Relaxed point defects in N2GeBa (I-42d)

Each is one defect in a periodic cell, named by the atoms that it adds and removes. Nearby atoms may have rearranged, and its site needn't be the most stable one. Unless it was free, the lattice is the bulk crystal's, which may come from another functional.

One interstitial Ge atom (Ba12Ge13N24, charge +3, atomic moments summing to 0.7 μB), loosely relaxed in r2SCAN:
49
Lattice="-5.8183 0 7.4529 -5.8183 0 -7.4529 -2.9092 -8.7275 -3.7264" pbc="T T T"
N -8.15 -7.267 -10.271
N -7.201 -5.019 -8.339
Ge -5.772 -5.786 -7.39
N -6.52 -7.207 -6.399
N -6.5 -1.225 -6.403
Ba -8.817 -5.826 -5.644
Ge -5.775 -2.839 -5.573
Ge -5.858 -8.726 -5.517
N -7.35 -3.576 -4.885
N -4.253 -7.997 -4.663
N -10.175 -8.023 -4.647
N -4.362 -2.114 -4.592
Ba -11.607 -5.876 -3.754
Ba -6.11 -5.636 -3.805
Ge -8.68 -3.006 -3.701
Ge -2.901 -2.881 -3.699
Ba -5.773 -0.061 -3.578
N -9.362 -4.538 -2.911
N -3.678 -4.359 -2.828
N -7.891 -1.565 -2.784
N -7.969 -7.33 -2.732
N -2.167 -1.481 -2.663
Ge -4.182 -7.612 -2.601
Ba -11.516 -3.045 -1.97
Ge -8.624 -0.072 -1.921
Ge -8.722 -5.898 -1.83
Ge -2.793 -5.593 -1.826
Ba -5.718 -2.939 -1.731
N -10.038 -0.91 -1.026
N -10.224 -6.57 -0.928
N -4.265 -6.532 -0.945
N -7.271 -5.109 -0.934
N -4.357 -0.758 -0.857
Ge -11.429 -0.195 -0.208
Ge -5.867 -5.859 0
Ba -8.613 -2.942 0.021
Ba -2.761 -2.833 0.037
Ge -5.826 -0.004 0.046
Ba -8.942 -8.7 0.119
N -6.537 -7.362 0.906
N -5.076 -4.385 0.885
N -10.848 -4.26 0.901
N -6.515 -1.418 1.081
Ba -8.745 -5.756 1.879
Ge -5.839 -2.971 1.903
Ba -8.762 -0.01 1.859
Ba -3.409 -0.314 2.151
N -7.308 -3.689 2.816
N -4.496 -2.37 3.042

One interstitial Ge atom (Ba12Ge13N24, charge +1, atomic moments summing to 0.7 μB), relaxed in r2SCAN:
49
Lattice="-5.8183 0 7.4529 -5.8183 0 -7.4529 -2.9092 -8.7275 -3.7264" pbc="T T T"
N -8.021 -7.265 -10.264
N -7.159 -5.055 -8.555
N -6.565 -1.374 -6.754
N -6.629 -7.161 -6.472
N -5.119 -4.339 -6.55
Ge -5.831 -2.763 -5.805
Ge -5.773 -8.668 -5.727
Ba -8.85 -5.856 -5.649
N -7.56 -3.261 -5.047
N -4.226 -7.976 -4.9
N -10.092 -8.079 -4.654
N -4.438 -2.186 -4.716
Ge -8.592 -1.61 -4.705
Ba -6.017 -5.268 -4.081
Ge -2.96 -2.916 -3.772
Ba -11.683 -5.83 -3.685
Ba -5.791 -0.027 -3.707
Ge -8.73 -3.51 -3.223
N -7.979 -7.177 -2.894
N -3.728 -4.35 -2.788
N -8.044 -1.606 -2.816
Ba -5.477 -7.895 -2.505
N -9.773 -4.576 -2.192
Ge -2.883 -5.777 -1.867
Ba -11.72 -2.809 -1.85
Ge -8.647 -0.018 -1.831
Ge -8.735 -6.013 -1.665
Ba -5.815 -2.892 -1.682
N -4.29 -0.701 -1.018
N -7.233 -5.163 -0.904
N -10.04 -0.784 -0.884
N -10.117 -6.812 -0.664
N -4.17 -6.475 -0.693
Ge -11.623 -5.828 -0.053
Ba -2.921 -2.868 -0.134
Ge -5.694 -0.002 0.009
Ge -5.771 -5.815 0.06
Ba -8.712 -2.974 0.117
N -5.068 -4.282 0.877
N -6.47 -7.242 1.055
N -6.355 -1.418 1.065
Ba -8.736 -5.871 1.832
Ge -5.806 -2.972 1.947
Ba -8.647 -0.048 1.878
N -7.332 -3.686 2.754
N -4.388 -2.626 3.216
Ge -8.614 -8.69 3.59
Ba -5.558 -0.069 3.661
N -8.01 -1.39 4.463

N in place of one Ba atom (Ba11Ge12N25, charge +1), loosely relaxed in r2SCAN:
48
Lattice="-5.8183 0 7.4529 -5.8183 0 -7.4529 -2.9092 -8.7275 -3.7264" pbc="T T T"
N -7.248 -5.187 -8.446
N -6.543 -1.511 -6.653
N -6.482 -7.293 -6.508
Ba -8.825 -6.464 -6.007
Ge -5.789 -2.872 -5.634
Ge -11.853 -8.407 -5.377
N -4.447 -7.989 -4.639
N -7.242 -3.582 -4.635
N -4.371 -2.251 -4.625
N -10.313 -8.16 -4.499
Ge -8.878 -3.291 -3.979
N -6.118 -0.222 -3.926
Ge -2.981 -8.723 -3.793
Ba -5.909 -5.818 -3.789
Ge -2.894 -2.947 -3.691
Ba -11.507 -5.788 -3.6
N -6.98 -0.691 -3.363
N -13.816 -7.2 -3.047
N -8.009 -7.243 -2.791
N -3.697 -4.36 -2.764
N -2.231 -1.508 -2.698
N -9.453 -4.299 -2.62
Ba -5.766 -2.775 -2.035
Ba -5.736 -8.706 -1.903
Ge -2.925 -5.861 -1.943
Ge -8.683 -5.821 -1.781
Ba -11.694 -2.917 -1.792
Ge -2.992 -0.043 -1.803
Ba -12.116 -8.632 -1.508
N -10.258 -0.778 -1.083
N -4.42 -6.51 -1.018
N -10.151 -6.552 -0.902
N -7.253 -4.944 -0.93
N -4.415 -0.767 -0.792
Ge -11.602 -5.812 0.026
Ge -5.803 -5.699 -0.044
Ba -2.913 -3.017 0.011
Ba -8.694 -2.776 0.099
Ge -5.857 -0.052 0.167
N -6.571 -7.201 0.858
N -10.884 -4.337 0.92
N -5.015 -4.386 1.051
N -6.621 -1.422 1.167
Ba -8.731 -5.81 1.906
Ge -5.833 -2.931 1.924
N -4.301 -2.158 2.794
N -7.233 -3.709 2.888
Ba -5.959 -0.044 3.699

N in place of one Ba atom (Ba11Ge12N25, charge -1, atomic moments summing to 1.4 μB), loosely relaxed in r2SCAN:
48
Lattice="-5.8183 0 7.4529 -5.8183 0 -7.4529 -2.9092 -8.7275 -3.7264" pbc="T T T"
N -7.263 -5.16 -8.441
N -6.502 -1.512 -6.711
N -6.44 -7.285 -6.541
Ba -8.896 -6.772 -6.227
Ge -5.768 -2.842 -5.63
Ge -11.72 -8.541 -5.488
N -4.385 -7.954 -4.672
N -7.242 -3.611 -4.721
N -4.298 -2.179 -4.719
N -10.355 -8.078 -4.346
Ba -5.967 -5.792 -3.816
Ge -8.737 -3.05 -3.846
Ba -11.42 -5.745 -3.707
Ge -8.747 -8.716 -3.547
N -6.894 -0.729 -3.41
N -13.774 -7.193 -3.026
N -3.654 -4.353 -2.88
N -7.976 -1.25 -2.901
N -7.956 -7.243 -2.681
N -2.19 -1.487 -2.731
N -9.405 -4.229 -2.634
Ge -2.912 -5.822 -1.995
Ba -5.643 -2.678 -2.049
Ba -5.579 -8.703 -1.85
Ge -8.671 -5.752 -1.784
Ba -11.683 -2.917 -1.817
Ge -2.928 -0.02 -1.822
Ba -11.995 -8.595 -1.607
N -4.44 -6.448 -1.106
N -10.252 -0.746 -1.127
N -10.137 -6.514 -0.924
N -7.239 -4.9 -0.914
N -4.358 -0.685 -0.776
Ba -8.757 -8.721 -0.048
Ge -11.593 -5.784 0.006
Ge -5.801 -5.692 -0.048
Ba -8.671 -2.743 0.035
Ba -2.89 -3.058 0.105
N -6.505 -7.161 0.92
N -10.864 -4.318 0.896
N -4.99 -4.392 1.036
N -6.569 -1.418 1.127
Ba -8.718 -5.779 1.901
Ge -5.774 -2.914 1.907
N -7.202 -3.679 2.84
N -4.292 -2.142 2.79
Ge -8.734 -8.709 3.632
Ge -8.68 -2.908 3.691

N in place of one Ba atom (Ba11Ge12N25, charge -3), loosely relaxed in r2SCAN:
48
Lattice="-5.8183 0 7.4529 -5.8183 0 -7.4529 -2.9092 -8.7275 -3.7264" pbc="T T T"
N -7.3 -5.133 -8.425
Ge -5.835 -5.721 -7.363
N -6.602 -1.51 -6.788
Ba -8.864 -7.564 -6.738
N -6.444 -7.043 -6.222
Ge -5.916 -2.808 -5.658
Ge -11.664 -8.718 -5.552
Ge -5.835 -8.674 -5.494
N -7.364 -3.552 -4.74
N -4.357 -7.902 -4.648
N -4.487 -2.081 -4.638
N -10.252 -8.08 -4.457
N -5.01 -0.844 -4.063
Ba -11.324 -5.757 -3.913
Ba -6.121 -5.748 -3.752
Ge -8.76 -2.903 -3.678
Ge -8.725 -8.696 -3.522
N -13.765 -7.119 -3.039
N -3.704 -4.289 -2.901
N -8.049 -1.415 -2.782
N -2.213 -1.378 -2.775
N -9.462 -4.273 -2.614
N -7.995 -7.302 -2.501
Ba -5.713 -2.463 -2.134
Ge -2.937 -5.763 -2.034
Ba -11.737 -2.916 -1.817
Ba -11.867 -8.545 -1.683
Ge -8.749 -5.759 -1.718
N -4.519 -6.403 -1.221
N -10.26 -0.727 -1.027
N -10.196 -6.507 -0.797
N -7.32 -4.939 -0.835
N -4.264 -0.667 -0.641
Ba -8.71 -8.69 0.009
Ge -5.829 -5.717 -0.049
Ba -8.667 -2.747 -0.027
Ba -3.006 -3.19 0.197
N -6.449 -7.219 0.934
N -10.884 -4.2 0.877
N -5.102 -4.419 1.079
N -6.601 -1.402 1.113
Ba -8.759 -5.783 1.909
Ge -5.846 -2.896 1.916
Ba -2.639 -0.092 1.987
N -7.3 -3.644 2.833
N -4.415 -2.179 2.871
Ge -8.738 -8.674 3.673
Ge -8.715 -2.833 3.719

N in place of one Ba atom (Ba11Ge12N25, charge -5), relaxed in r2SCAN:
48
Lattice="-5.8183 0 7.4529 -5.8183 0 -7.4529 -2.9092 -8.7275 -3.7264" pbc="T T T"
N -7.396 -5.128 -8.423
Ge -5.875 -5.757 -7.473
N -6.523 -1.545 -6.843
N -6.407 -7.007 -6.225
Ba -8.938 -6.713 -6.23
Ge -5.734 -2.867 -5.773
Ge -5.838 -8.642 -5.5
N -4.062 -2.422 -5.055
N -4.331 -7.89 -4.746
N -7.162 -3.559 -4.75
N -10.246 -8.275 -4.413
N -5.852 -0.008 -3.856
Ba -11.511 -6.002 -3.769
Ge -8.683 -3.056 -3.747
Ba -6.102 -5.802 -3.628
N -13.899 -7.084 -3.072
N -9.422 -4.526 -2.896
N -3.733 -4.273 -2.895
N -2.27 -1.399 -2.769
N -8.203 -1.703 -2.581
N -7.984 -7.356 -2.491
Ba -5.648 -2.018 -2.517
Ge -3.037 -5.758 -2
Ba -11.561 -2.941 -1.857
Ge -8.829 -5.862 -1.755
Ge -8.716 -0.075 -1.846
Ba -12.444 -8.59 -1.349
N -4.66 -6.299 -1.24
N -10.36 -6.625 -1.007
N -10.262 -0.709 -1.045
N -7.545 -5.074 -0.651
N -4.231 -0.639 -0.647
Ba -8.723 -8.724 -0.093
Ge -5.93 -5.734 -0.027
Ba -8.474 -2.654 -0.006
Ba -3.039 -2.978 0.083
Ge -5.776 -0.052 0.253
N -10.876 -4.223 0.577
N -6.437 -7.269 0.985
N -5.091 -4.464 1.047
N -6.489 -1.455 1.249
Ba -8.864 -5.658 1.884
Ge -5.735 -2.985 1.984
Ba -2.21 -0.132 2.353
N -4.236 -2.23 2.769
N -7.091 -3.714 3.047
Ge -8.752 -8.671 3.6
Ge -8.641 -2.912 3.688

N in place of one Ba atom (Ba11Ge12N25, charge -2, atomic moments summing to 0.7 μB), loosely relaxed in r2SCAN:
48
Lattice="-5.8183 0 7.4529 -5.8183 0 -7.4529 -2.9092 -8.7275 -3.7264" pbc="T T T"
N -7.278 -5.16 -8.442
N -6.512 -1.516 -6.737
N -6.443 -7.29 -6.533
Ba -8.921 -6.935 -6.332
Ge -5.785 -2.809 -5.604
Ge -11.702 -8.6 -5.527
N -4.247 -2.159 -4.785
N -4.377 -7.936 -4.673
N -7.248 -3.587 -4.703
N -10.356 -8.101 -4.337
Ba -6.023 -5.794 -3.81
Ba -11.388 -5.738 -3.766
Ge -8.707 -2.97 -3.755
Ge -8.733 -8.719 -3.537
N -6.833 -0.76 -3.436
N -13.773 -7.188 -3.024
N -3.664 -4.35 -2.931
N -8.007 -1.253 -2.901
N -2.189 -1.478 -2.737
N -7.967 -7.258 -2.628
N -9.431 -4.238 -2.626
Ba -5.645 -2.615 -2.131
Ge -2.92 -5.801 -2.022
Ge -8.693 -5.74 -1.771
Ba -11.703 -2.934 -1.802
Ge -2.918 -0.015 -1.809
Ba -11.949 -8.576 -1.632
N -4.475 -6.405 -1.165
N -10.265 -0.74 -1.126
N -10.144 -6.508 -0.886
N -7.257 -4.886 -0.911
N -4.326 -0.696 -0.742
Ge -5.812 -5.673 -0.061
Ba -8.729 -8.713 -0.035
Ge -11.612 -5.775 0.029
Ba -8.666 -2.732 0.031
Ba -2.918 -3.104 0.171
N -6.473 -7.158 0.92
N -10.882 -4.303 0.91
N -5.007 -4.42 1.068
N -6.561 -1.414 1.146
Ba -8.723 -5.778 1.899
Ge -5.768 -2.918 1.917
Ba -2.625 -0.006 1.935
N -4.303 -2.154 2.814
N -7.195 -3.682 2.853
Ge -8.732 -8.707 3.628
Ge -8.675 -2.898 3.671

N in place of one Ba atom (Ba11Ge12N25, charge -4, atomic moments summing to 0.7 μB), relaxed in r2SCAN:
48
Lattice="-5.8183 0 7.4529 -5.8183 0 -7.4529 -2.9092 -8.7275 -3.7264" pbc="T T T"
N -7.35 -5.137 -8.423
Ge -5.838 -5.757 -7.446
N -6.551 -1.549 -6.815
N -6.407 -7.052 -6.255
Ba -8.905 -6.745 -6.276
Ge -5.779 -2.869 -5.738
Ge -5.833 -8.666 -5.489
N -4.198 -2.291 -4.928
N -7.225 -3.584 -4.75
N -4.351 -7.904 -4.691
N -10.243 -8.226 -4.44
N -5.802 -0.047 -3.969
Ba -11.483 -5.931 -3.802
Ge -8.718 -3.037 -3.731
Ba -6.062 -5.792 -3.647
N -13.851 -7.088 -3.084
N -3.732 -4.28 -2.872
N -9.448 -4.477 -2.824
N -2.261 -1.408 -2.771
N -8.184 -1.653 -2.614
N -7.964 -7.35 -2.51
Ba -5.672 -2.095 -2.45
Ge -2.992 -5.768 -2.01
Ge -8.787 -5.844 -1.757
Ba -11.621 -2.94 -1.845
Ge -8.737 -0.061 -1.839
Ba -12.263 -8.544 -1.442
N -4.575 -6.352 -1.19
N -10.272 -0.717 -1.033
N -10.283 -6.606 -0.945
N -7.451 -5.023 -0.733
N -4.25 -0.666 -0.654
Ge -5.894 -5.733 -0.033
Ba -8.552 -2.69 -0.009
Ba -3.039 -3.021 0.088
Ge -5.787 -0.041 0.242
N -10.857 -4.238 0.675
N -6.439 -7.27 0.957
N -5.075 -4.476 1.082
N -6.536 -1.447 1.214
Ba -8.807 -5.732 1.872
Ge -5.773 -2.972 1.964
Ba -2.359 -0.131 2.25
N -4.295 -2.223 2.798
N -7.169 -3.712 2.969
Ge -8.752 -8.68 3.636
Ge -8.682 -2.902 3.685
Ba -5.814 -0.01 3.657

N in place of one Ge atom (Ba12Ge11N25, charge +1), loosely relaxed in r2SCAN:
48
Lattice="-5.8183 0 7.4529 -5.8183 0 -7.4529 -2.9092 -8.7275 -3.7264" pbc="T T T"
N -8.492 -7.731 -10.208
N -7.282 -5.407 -8.567
Ba -8.575 -8.624 -7.355
N -6.58 -1.139 -6.772
N -6.307 -7.154 -6.21
Ba -8.83 -5.787 -5.618
Ge -5.761 -2.852 -5.615
N -7.364 -3.51 -4.984
N -10.068 -7.94 -4.735
N -4.388 -2.138 -4.595
N -4.395 -8.003 -4.264
Ge -8.688 -2.846 -3.803
Ge -8.716 -8.713 -3.691
Ba -11.66 -5.724 -3.666
Ba -6.015 -5.717 -3.723
N -3.539 -8.561 -3.35
N -9.366 -4.404 -2.961
N -7.8 -1.38 -3.027
N -3.69 -4.443 -2.871
N -7.948 -7.31 -2.728
N -2.141 -1.518 -2.66
Ge -3.083 -5.901 -1.885
Ge -8.715 -5.822 -1.898
Ge -8.627 -0.055 -1.891
Ba -5.787 -2.864 -1.838
Ba -11.411 -2.703 -1.792
Ge -2.894 -0.067 -1.714
N -10.213 -6.544 -1.027
N -7.237 -5.068 -1.019
N -9.826 -0.916 -0.857
N -4.402 -6.596 -0.809
N -4.34 -0.806 -0.839
Ba -8.862 -8.697 -0.08
Ba -2.795 -3.004 -0.093
Ge -11.617 -5.846 -0.031
Ge -5.884 -5.805 0.047
Ba -8.587 -3.042 0.071
N -10.946 -4.228 0.745
N -5.088 -4.289 0.88
N -6.606 -7.25 1.023
N -6.586 -1.393 1.009
Ba -8.919 -0.056 1.523
Ge -5.817 -2.873 1.875
Ba -8.82 -5.959 1.955
Ba -2.965 -0.016 1.992
N -7.319 -3.679 2.739
N -4.437 -2.129 2.898
Ge -8.7 -2.925 3.741

N in place of one Ge atom (Ba12Ge11N25, charge -1), loosely relaxed in r2SCAN:
48
Lattice="-5.8183 0 7.4529 -5.8183 0 -7.4529 -2.9092 -8.7275 -3.7264" pbc="T T T"
N -7.325 -5.022 -7.943
Ba -8.461 -8.461 -7.435
N -6.412 -0.501 -7.102
N -6.812 -1.72 -6.758
N -4.938 -4.409 -6.312
N -6.123 -7.143 -6.098
Ba -8.607 -5.769 -5.561
Ge -5.831 -2.981 -5.53
N -10.15 -7.972 -4.871
N -7.269 -3.716 -4.625
N -4.5 -2.054 -4.599
N -4.282 -8.462 -4.132
Ge -8.812 -8.699 -3.784
Ge -8.728 -2.823 -3.803
Ba -11.434 -5.694 -3.728
Ge -2.989 -2.815 -3.692
Ba -5.663 -5.79 -3.598
N -7.799 -1.25 -3.341
N -8.035 -7.217 -2.909
N -13.628 -6.711 -2.933
N -9.388 -4.174 -2.682
N -3.709 -4.099 -2.537
Ge -8.648 -0.102 -2.099
Ba -6.048 -2.773 -1.979
Ge -8.695 -5.758 -1.917
Ba -5.874 -8.676 -1.775
Ge -2.801 -5.606 -1.786
Ba -11.649 -2.791 -1.782
Ge -2.901 -0.111 -1.706
N -10.25 -6.455 -1.092
N -7.144 -5.103 -1.099
N -9.801 -1.121 -1.131
N -4.491 -0.754 -1.027
N -4.281 -6.492 -0.913
Ba -9.041 -8.699 -0.297
Ge -5.811 -5.856 -0.009
Ba -3.254 -2.957 -0.002
Ge -11.522 -5.778 0.109
Ba -8.674 -3.23 0.136
N -6.623 -7.383 0.755
N -6.64 -1.416 0.936
N -5.205 -4.457 1.098
Ba -9.3 -0.086 1.142
Ge -5.933 -2.906 1.895
Ba -8.618 -6.253 2.142
N -7.408 -3.636 2.814
N -4.431 -2.153 2.751
N -7.969 -1.405 4.678

N in place of one Ge atom (Ba12Ge11N25, charge -3), loosely relaxed in r2SCAN:
48
Lattice="-5.8183 0 7.4529 -5.8183 0 -7.4529 -2.9092 -8.7275 -3.7264" pbc="T T T"
N -7.319 -5.009 -7.953
Ba -8.443 -8.495 -7.484
N -6.444 -0.49 -6.864
N -6.906 -1.854 -6.654
N -4.959 -4.47 -6.243
N -6.172 -7.153 -6.129
Ba -8.614 -5.777 -5.597
Ge -5.923 -3.021 -5.521
N -10.118 -7.923 -4.881
N -4.541 -2.101 -4.633
N -7.272 -3.816 -4.488
N -4.223 -8.515 -4.258
Ge -8.779 -8.689 -3.822
Ge -8.731 -2.833 -3.767
Ba -11.451 -5.576 -3.675
Ge -3.013 -2.81 -3.733
Ba -5.648 -5.831 -3.607
N -7.757 -1.265 -3.345
N -8.032 -7.193 -2.927
N -13.614 -6.653 -2.948
N -9.43 -4.11 -2.568
N -3.706 -4.072 -2.536
Ge -8.578 -0.083 -2.123
Ba -6.061 -2.805 -1.961
Ge -8.705 -5.739 -1.922
Ge -2.8 -5.571 -1.786
Ge -2.832 -0.095 -1.704
Ba -11.737 -2.489 -1.619
N -10.249 -6.463 -1.093
N -7.165 -5.107 -1.066
N -9.679 -1.107 -1.134
N -4.483 -0.754 -1.078
N -4.264 -6.464 -0.905
Ba -8.964 -8.698 -0.397
Ge -5.81 -5.867 -0.012
Ba -3.265 -2.923 0.016
Ge -11.526 -5.784 0.112
Ba -8.731 -3.252 0.175
N -6.597 -7.393 0.747
N -6.613 -1.425 0.893
N -5.205 -4.468 1.097
Ba -9.365 -0.081 1.116
Ba -2.805 -0.001 1.84
Ge -5.941 -2.916 1.885
Ba -8.654 -6.395 2.14
N -4.415 -2.189 2.731
N -7.439 -3.646 2.757
N -8.019 -1.338 4.519

N in place of one Ge atom (Ba12Ge11N25, charge +2, atomic moments summing to 0.7 μB), loosely relaxed in r2SCAN:
48
Lattice="-5.8183 0 7.4529 -5.8183 0 -7.4529 -2.9092 -8.7275 -3.7264" pbc="T T T"
N -8.434 -7.765 -10.242
N -7.275 -5.401 -8.586
Ba -8.607 -8.656 -7.33
N -6.546 -1.164 -6.823
N -6.344 -7.175 -6.234
Ge -11.509 -8.666 -5.62
Ba -8.816 -5.762 -5.617
Ge -5.766 -2.825 -5.63
N -7.368 -3.442 -4.954
N -10.068 -7.907 -4.693
N -4.38 -2.125 -4.615
N -4.368 -8.009 -4.28
Ge -8.724 -2.863 -3.775
Ge -8.702 -8.712 -3.675
Ba -11.683 -5.737 -3.695
Ba -6.019 -5.713 -3.727
N -3.495 -8.584 -3.393
N -9.375 -4.44 -2.971
N -3.685 -4.458 -2.891
N -7.893 -1.44 -2.84
N -7.926 -7.329 -2.695
N -2.141 -1.514 -2.684
Ge -3.072 -5.916 -1.903
Ge -8.718 -5.84 -1.886
Ba -11.494 -2.832 -1.852
Ba -5.77 -2.888 -1.829
Ge -2.891 -0.07 -1.725
N -10.2 -6.559 -0.986
N -7.256 -5.065 -0.996
N -9.877 -0.878 -0.958
N -4.4 -6.613 -0.827
N -4.341 -0.802 -0.844
Ba -2.801 -3.006 -0.089
Ba -8.798 -8.699 -0.024
Ge -11.626 -5.849 -0.028
Ge -5.87 -5.784 0.031
Ba -8.597 -3.017 0.056
N -10.974 -4.214 0.732
N -5.079 -4.273 0.858
N -6.595 -7.2 1.047
N -6.593 -1.393 0.996
Ba -8.826 -0.026 1.679
Ba -8.859 -5.898 1.925
Ge -5.821 -2.868 1.867
Ba -2.936 -0.051 1.964
N -7.321 -3.677 2.722
N -4.451 -2.133 2.91
Ge -8.707 -2.928 3.724

N in place of one Ge atom (Ba12Ge11N25, charge -2, atomic moments summing to 0.7 μB), loosely relaxed in r2SCAN:
48
Lattice="-5.8183 0 7.4529 -5.8183 0 -7.4529 -2.9092 -8.7275 -3.7264" pbc="T T T"
N -7.324 -5.022 -7.939
Ba -8.438 -8.484 -7.445
N -6.452 -0.46 -6.966
N -6.83 -1.789 -6.764
N -4.95 -4.427 -6.286
N -6.137 -7.15 -6.109
Ba -8.605 -5.773 -5.578
Ge -5.884 -2.98 -5.55
N -10.137 -7.956 -4.866
N -7.273 -3.759 -4.58
N -4.523 -2.077 -4.617
N -4.316 -8.439 -4.138
Ge -8.79 -8.699 -3.801
Ge -8.726 -2.833 -3.789
Ba -11.434 -5.657 -3.723
Ge -3.001 -2.816 -3.717
Ba -5.666 -5.805 -3.601
N -7.78 -1.262 -3.336
N -8.028 -7.216 -2.908
N -13.609 -6.67 -2.935
N -9.405 -4.156 -2.639
N -3.707 -4.087 -2.537
Ge -8.618 -0.096 -2.106
Ba -6.051 -2.789 -1.98
Ge -8.696 -5.756 -1.919
Ba -5.797 -8.687 -1.798
Ge -2.799 -5.587 -1.78
Ba -11.687 -2.71 -1.739
Ge -2.846 -0.104 -1.694
N -10.249 -6.458 -1.094
N -7.153 -5.103 -1.08
N -9.775 -1.108 -1.148
N -4.483 -0.75 -1.062
N -4.268 -6.478 -0.898
Ba -9.005 -8.701 -0.336
Ge -5.809 -5.857 -0.005
Ba -3.247 -2.93 0.002
Ge -11.52 -5.781 0.115
Ba -8.701 -3.235 0.147
N -6.607 -7.378 0.766
N -6.625 -1.424 0.913
N -5.194 -4.457 1.096
Ba -9.343 -0.092 1.117
Ge -5.934 -2.911 1.889
Ba -8.646 -6.331 2.152
N -4.425 -2.167 2.748
N -7.423 -3.645 2.778
N -7.988 -1.384 4.607

Ge in place of one N atom (Ba12Ge13N23, charge +1), loosely relaxed in r2SCAN:
48
Lattice="-5.8183 0 7.4529 -5.8183 0 -7.4529 -2.9092 -8.7275 -3.7264" pbc="T T T"
N -7.351 -5.073 -8.141
Ba -8.622 -8.669 -7.397
N -6.641 -1.838 -6.734
N -6.467 -7.233 -6.417
N -5.031 -4.477 -6.374
Ge -5.766 -8.689 -5.551
Ba -8.583 -5.791 -5.582
Ge -5.848 -3.026 -5.546
N -10.182 -8.035 -4.668
N -4.405 -2.102 -4.732
N -4.112 -8.01 -4.599
N -7.245 -3.724 -4.527
Ba -11.364 -5.749 -3.947
Ge -8.692 -8.706 -3.72
Ba -5.687 -5.798 -3.673
Ge -8.736 -2.878 -3.728
Ge -2.989 -2.781 -3.689
N -7.905 -1.356 -3.012
N -7.937 -7.23 -2.814
N -9.451 -4.255 -2.682
N -3.738 -4.027 -2.505
Ba -11.845 -3.119 -1.972
Ge -8.712 -5.783 -1.87
Ge -8.695 -0.048 -1.946
Ba -5.682 -8.709 -1.844
Ba -6.016 -2.855 -1.79
Ge -3.045 -5.541 -1.67
N -10.173 -1.041 -1.248
N -10.221 -6.542 -1.019
N -4.336 -0.704 -0.952
N -4.414 -6.488 -0.853
N -7.309 -5.061 -0.857
Ge -11.576 -0.532 -0.16
Ge -11.589 -5.827 0.046
Ba -8.875 -2.917 0.009
Ge -5.857 -5.816 0.065
Ba -3.134 -2.852 0.083
N -6.559 -7.329 0.912
N -6.564 -1.461 0.899
N -5.154 -4.418 1.091
Ba -8.605 -5.722 1.664
Ba -8.602 -0.001 1.839
Ge -5.887 -2.888 1.912
N -4.35 -2.153 2.733
N -7.346 -3.595 2.885
Ba -5.739 -0.011 3.712
Ge -8.191 -7.154 4.274
N -7.948 -1.303 4.581

Ge in place of one N atom (Ba12Ge13N23, charge +3), relaxed in r2SCAN:
48
Lattice="-5.8183 0 7.4529 -5.8183 0 -7.4529 -2.9092 -8.7275 -3.7264" pbc="T T T"
N -7.181 -4.928 -8.237
N -6.575 -1.967 -6.853
N -6.506 -7.168 -6.409
N -4.935 -4.532 -6.287
Ge -5.813 -8.641 -5.568
Ba -8.663 -5.771 -5.589
Ge -5.788 -3.043 -5.57
N -4.37 -2.046 -4.806
N -10.164 -7.993 -4.64
N -7.233 -3.686 -4.583
N -4.204 -7.988 -4.389
Ba -11.518 -5.827 -3.76
Ge -2.945 -2.678 -3.752
Ba -5.829 -5.751 -3.687
Ge -8.726 -2.938 -3.74
Ba -5.703 -0.038 -3.554
N -7.95 -1.433 -2.924
N -9.461 -4.389 -2.803
N -7.923 -7.323 -2.739
Ge -3.171 -7.286 -2.722
N -3.721 -3.857 -2.548
Ba -11.724 -2.97 -2.063
Ba -11.563 -8.717 -1.947
Ge -8.715 -5.846 -1.878
Ge -8.629 -0.027 -1.929
Ge -2.822 -5.219 -1.8
Ba -6.008 -2.881 -1.746
N -4.178 -6.49 -1.149
N -10.215 -6.566 -1.004
N -10.095 -0.81 -1.045
N -4.36 -0.7 -0.997
N -7.286 -5.106 -0.902
Ba -8.661 -8.717 -0.108
Ge -11.599 -0.547 -0.104
Ge -5.827 -5.854 -0.035
Ba -8.858 -2.96 0.009
Ge -5.785 -0.001 0.013
Ge -11.537 -5.802 0.068
Ba -3.117 -2.796 0.087
N -6.45 -7.375 0.787
N -6.563 -1.505 0.888
N -5.107 -4.506 1.015
Ba -8.584 -5.829 1.795
Ge -5.878 -2.959 1.863
Ba -2.873 -0.082 1.961
N -4.372 -2.234 2.742
N -7.332 -3.626 2.875
N -7.929 -1.189 4.524

Ge in place of one N atom (Ba12Ge13N23, charge -1), loosely relaxed in r2SCAN:
48
Lattice="-5.8183 0 7.4529 -5.8183 0 -7.4529 -2.9092 -8.7275 -3.7264" pbc="T T T"
N -7.37 -4.895 -8.066
Ba -8.609 -8.706 -7.459
Ge -5.806 -5.801 -7.432
N -6.643 -1.747 -6.758
N -6.533 -7.245 -6.53
N -5.042 -4.493 -6.334
Ge -5.818 -8.709 -5.646
Ba -8.563 -5.802 -5.648
Ge -5.889 -2.997 -5.598
N -4.4 -8.06 -4.655
N -10.185 -8.012 -4.671
N -4.429 -2.142 -4.744
N -7.293 -3.698 -4.563
Ba -11.269 -5.688 -3.899
Ge -8.697 -8.724 -3.781
Ba -5.67 -5.81 -3.676
Ge -8.766 -2.868 -3.718
Ge -3.013 -2.839 -3.726
N -7.971 -1.33 -3.005
Ge -13.504 -7.268 -2.798
N -7.95 -7.27 -2.784
N -9.425 -4.215 -2.59
N -3.742 -4.072 -2.535
Ba -5.673 -8.71 -1.854
Ba -11.873 -3.016 -1.918
Ba -6.046 -2.874 -1.86
Ge -8.73 -0.025 -1.892
Ge -8.695 -5.788 -1.82
Ge -2.954 -5.579 -1.72
N -10.261 -0.953 -1.232
N -4.417 -0.706 -1.087
N -10.166 -6.533 -0.928
N -4.41 -6.489 -0.926
N -7.292 -5.055 -0.839
Ge -11.674 -0.257 -0.135
Ge -5.831 -5.813 0.049
Ba -8.935 -2.929 0.027
Ba -3.173 -2.799 0.03
N -6.492 -1.579 0.73
N -6.549 -7.292 0.932
N -5.096 -4.432 1.059
Ba -8.623 -5.842 1.87
Ge -5.886 -2.932 1.859
Ba -8.372 -0.142 1.984
N -7.369 -3.625 2.801
N -4.405 -2.176 2.757
Ba -5.676 -0.013 3.778
N -7.988 -1.368 4.531
